Relaxed structures: P-6m2 NbN(10-11) on P63mc MgTe(10-10)

9 cells of NbN(10-11) on 3 of MgTe(10-10), with [1-210] along [1-21-3]; the film is strained by +1.2% and −1.5% in the plane and +0.2% along its normal. The learned potential PET-MAD placed the film on the substrate, for up to three pairs of terminations. DFT then relaxed up to 6 Å on each side of the interface, with the rest of the substrate held and the rest of the film rigid, and the same atoms of each slab alone.

The interface (30 Mg, 63 N, 63 Nb and 30 Te atoms), relaxed in r2SCAN+rVV10:
186
Lattice="4.5544 7.4361 0 -9.1088 7.4361 0 0 0 44.8" pbc="T T F"
Te -4.556 4.424 7.025
Te -0.002 4.424 7.025
Te -4.556 11.861 7.025
Mg -4.553 6.939 7.885
Mg 0.001 6.939 7.885
Mg -4.553 14.375 7.885
Mg -2.278 3.749 8.448
Mg 2.276 3.749 8.448
Mg -2.278 11.185 8.448
Te -6.829 8.317 8.583
Te -2.275 8.317 8.583
Te 2.28 8.317 8.583
Te -2.277 4.636 11.153
Te 2.277 4.636 11.153
Mg -6.833 7.42 11.244
Mg -2.279 7.42 11.244
Mg 2.276 7.42 11.244
Te -2.277 12.072 11.153
Te 0 0.947 12.498
Mg -4.554 3.738 12.498
Mg 0 3.738 12.498
Te -4.554 8.383 12.498
Te 0 8.383 12.498
Mg -4.554 11.174 12.498
Mg 0 0.02 15.127
Te -4.554 4.665 15.127
Te 0 4.665 15.127
Mg -4.554 7.456 15.127
Mg 0 7.456 15.127
Te -4.554 12.101 15.127
Mg -2.277 3.738 16.442
Mg 2.277 3.738 16.442
Te -6.832 8.383 16.442
Te -2.277 8.383 16.442
Te 2.277 8.383 16.442
Mg -2.277 11.174 16.442
Te -2.277 4.665 19.071
Te 2.277 4.665 19.071
Mg -6.832 7.456 19.071
Mg -2.277 7.456 19.071
Mg 2.277 7.456 19.071
Te -2.277 12.101 19.071
Te -4.566 8.393 20.196
Mg 0.018 3.588 20.342
Mg -4.567 11.148 20.275
Mg -0.002 11.149 20.395
Te -0.004 0.811 20.478
Te -0.001 8.416 20.493
Te 0.636 5.2 22.663
Mg -4.985 7.371 22.68
Te -4.219 12.151 22.835
Te -4.586 4.741 23.347
Mg 4.387 7.335 23.455
Mg 0.345 7.83 23.456
Te -1.931 2.036 23.714
Te -2.506 7.96 23.689
Te -6.975 8.812 23.755
Mg -1.762 4.897 24.012
Mg 2.515 4.128 24.271
Mg -2.489 10.829 24.429
Nb 0.599 5.606 26.131
Nb -3.355 6.395 26.119
Nb -4.435 12.242 26.141
Nb -0.832 3.112 26.186
Nb -7.461 7.214 26.165
Nb 2.157 8.01 26.157
Nb -1.746 8.866 26.223
Nb -5.848 9.712 26.22
Nb -0.312 11.3 26.195
N -3.688 10.081 26.434
N -2.216 12.498 26.444
N -0.173 0.943 26.513
N 1.327 3.473 26.463
N -2.695 4.258 26.512
N 2.794 5.92 26.495
N -5.19 7.541 26.487
N -1.19 6.729 26.556
N 0.337 9.223 26.568
Nb 0.971 1.954 28.034
Nb 2.479 4.437 28.03
Nb -5.591 6.081 28.01
Nb 4.001 6.913 28.036
Nb -4.066 8.548 28.026
Nb -2.564 11.04 28.022
Nb -3.064 2.773 28.064
Nb -1.559 5.251 28.052
Nb -0.027 7.723 28.079
N 0.609 5.605 28.341
N -3.433 6.437 28.326
N -7.473 7.261 28.325
N -5.95 9.735 28.345
N -0.388 11.388 28.348
N -4.445 12.221 28.321
N -0.893 3.125 28.356
N 2.14 8.085 28.359
N -1.9 8.913 28.374
Nb -6.295 8.233 29.947
Nb -4.776 10.716 29.947
Nb -3.261 13.19 29.947
Nb -1.233 1.622 29.96
Nb 0.282 4.104 29.96
Nb -3.773 4.931 29.958
Nb 1.802 6.577 29.963
Nb -2.251 7.41 29.963
Nb -0.734 9.892 29.97
N 0.93 1.982 30.264
N -3.121 2.812 30.276
N 2.446 4.461 30.263
N -1.608 5.29 30.27
N -5.653 6.118 30.256
N 3.966 6.94 30.266
N -0.086 7.768 30.281
N -4.135 8.593 30.262
N -2.616 11.077 30.259
Nb -1.934 3.781 31.862
Nb -0.415 6.26 31.862
Nb -4.464 7.086 31.862
Nb -8.512 7.912 31.862
Nb 1.103 8.739 31.862
Nb -2.946 9.565 31.862
Nb -6.994 10.391 31.862
Nb -1.427 12.043 31.862
Nb -5.476 12.87 31.862
N -1.288 1.66 32.18
N 0.23 4.139 32.18
N -3.819 4.965 32.18
N 1.748 6.617 32.18
N -2.301 7.444 32.18
N -6.349 8.27 32.18
N -0.782 9.922 32.18
N -4.831 10.749 32.18
N -3.313 13.227 32.18
Nb -0.097 2.628 33.772
Nb -4.146 3.454 33.772
Nb 1.421 5.107 33.772
Nb -2.628 5.933 33.772
Nb -6.676 6.76 33.772
Nb 2.939 7.586 33.772
Nb -1.109 8.412 33.772
Nb -5.158 9.238 33.772
Nb -3.64 11.717 33.772
N -1.987 3.815 34.084
N -0.469 6.294 34.084
N -4.517 7.12 34.084
N -8.566 7.946 34.084
N 1.049 8.773 34.084
N -2.999 9.599 34.084
N -7.048 10.425 34.084
N -1.481 12.078 34.084
N -5.529 12.904 34.084
Nb -2.323 2.309 35.699
Nb -0.805 4.787 35.699
Nb -4.853 5.614 35.699
Nb 0.713 7.266 35.699
Nb -3.335 8.092 35.699
Nb -7.383 8.919 35.699
Nb -1.817 10.571 35.699
Nb -5.865 11.397 35.699
Nb -4.347 13.876 35.699
N -0.15 2.661 35.994
N -4.198 3.487 35.994
N 1.368 5.14 35.994
N -2.68 5.966 35.994
N -6.728 6.792 35.994
N 2.886 7.619 35.994
N -1.162 8.445 35.994
N -5.21 9.271 35.994
N -3.692 11.75 35.994
Nb -0.445 1.119 37.576
Nb 1.073 3.598 37.576
Nb -2.975 4.425 37.576
Nb 2.591 6.077 37.576
Nb -1.457 6.903 37.576
Nb -5.505 7.729 37.576
Nb 0.061 9.382 37.576
Nb -3.987 10.208 37.576
Nb -2.469 12.687 37.576
N -2.46 2.397 37.82
N -0.942 4.876 37.82
N -4.99 5.702 37.82
N 0.577 7.355 37.82
N -3.472 8.181 37.82
N -7.52 9.007 37.82
N -1.954 10.66 37.82
N -6.002 11.486 37.82
N -4.484 13.965 37.82

The strained slab of P-6m2 NbN(10-11) alone (63 N and 63 Nb atoms), relaxed in r2SCAN+rVV10:
126
Lattice="4.5544 7.4361 0 -9.1088 7.4361 0 0 0 25.6" pbc="T T F"
Nb -0.789 3.094 6.964
Nb 0.73 5.572 6.964
Nb -3.319 6.399 6.964
Nb -7.367 7.225 6.964
Nb 2.248 8.051 6.964
Nb -1.8 8.877 6.964
Nb -5.849 9.704 6.964
Nb -0.282 11.356 6.964
Nb -4.331 12.182 6.964
N -0.106 0.946 7.289
N 1.412 3.425 7.289
N -2.636 4.251 7.289
N 2.93 5.904 7.289
N -1.118 6.73 7.289
N -5.166 7.556 7.289
N 0.4 9.209 7.289
N -3.648 10.035 7.289
N -2.13 12.514 7.289
Nb 1.049 1.937 8.828
Nb -2.999 2.763 8.828
Nb 2.567 4.416 8.828
Nb -1.481 5.242 8.828
Nb -5.53 6.068 8.828
Nb 4.085 6.895 8.828
Nb 0.037 7.721 8.828
Nb -4.011 8.547 8.828
Nb -2.493 11.026 8.828
N -0.825 3.116 9.117
N 0.693 5.595 9.117
N -3.355 6.421 9.117
N -7.403 7.247 9.117
N 2.211 8.074 9.117
N -1.837 8.9 9.117
N -5.885 9.726 9.117
N -0.319 11.379 9.117
N -4.367 12.205 9.117
Nb -1.176 1.621 10.744
Nb 0.342 4.1 10.744
Nb -3.706 4.926 10.744
Nb 1.86 6.579 10.744
Nb -2.188 7.405 10.744
Nb -6.237 8.231 10.744
Nb -0.67 9.884 10.744
Nb -4.719 10.71 10.744
Nb -3.2 13.189 10.744
N 0.991 1.979 11.053
N -3.057 2.805 11.053
N 2.509 4.457 11.053
N -1.539 5.284 11.053
N -5.588 6.11 11.053
N 4.027 6.936 11.053
N -0.021 7.762 11.053
N -4.07 8.588 11.053
N -2.551 11.067 11.053
Nb -1.872 3.776 12.649
Nb -0.354 6.255 12.649
Nb -4.402 7.082 12.649
Nb -8.45 7.908 12.649
Nb 1.165 8.734 12.649
Nb -2.884 9.56 12.649
Nb -6.932 10.386 12.649
Nb -1.366 12.039 12.649
Nb -5.414 12.865 12.649
N -1.227 1.655 12.967
N 0.291 4.134 12.967
N -3.757 4.96 12.967
N 1.809 6.613 12.967
N -2.239 7.439 12.967
N -6.287 8.265 12.967
N -0.721 9.918 12.967
N -4.769 10.744 12.967
N -3.251 13.223 12.967
Nb -0.036 2.624 14.559
Nb -4.084 3.45 14.559
Nb 1.483 5.103 14.559
Nb -2.566 5.929 14.559
Nb -6.614 6.755 14.559
Nb 3.001 7.581 14.559
Nb -1.048 8.408 14.559
Nb -5.096 9.234 14.559
Nb -3.578 11.712 14.559
N -1.925 3.811 14.871
N -0.407 6.289 14.871
N -4.456 7.116 14.871
N -8.504 7.942 14.871
N 1.111 8.768 14.871
N -2.937 9.594 14.871
N -6.986 10.421 14.871
N -1.419 12.073 14.871
N -5.468 12.899 14.871
Nb -2.261 2.304 16.486
Nb -0.743 4.783 16.486
Nb -4.791 5.609 16.486
Nb 0.775 7.262 16.486
Nb -3.273 8.088 16.486
Nb -7.321 8.914 16.486
Nb -1.755 10.567 16.486
Nb -5.803 11.393 16.486
Nb -4.285 13.872 16.486
N -0.088 2.657 16.781
N -4.136 3.483 16.781
N 1.43 5.135 16.781
N -2.618 5.962 16.781
N -6.667 6.788 16.781
N 2.948 7.614 16.781
N -1.1 8.44 16.781
N -5.148 9.267 16.781
N -3.63 11.745 16.781
Nb -0.383 1.115 18.363
Nb 1.135 3.594 18.363
Nb -2.913 4.42 18.363
Nb 2.653 6.072 18.363
Nb -1.395 6.899 18.363
Nb -5.443 7.725 18.363
Nb 0.123 9.377 18.363
Nb -3.925 10.204 18.363
Nb -2.407 12.682 18.363
N -2.398 2.393 18.607
N -0.88 4.872 18.607
N -4.928 5.698 18.607
N 0.638 7.35 18.607
N -3.41 8.177 18.607
N -7.458 9.003 18.607
N -1.892 10.655 18.607
N -5.94 11.482 18.607
N -4.422 13.96 18.607
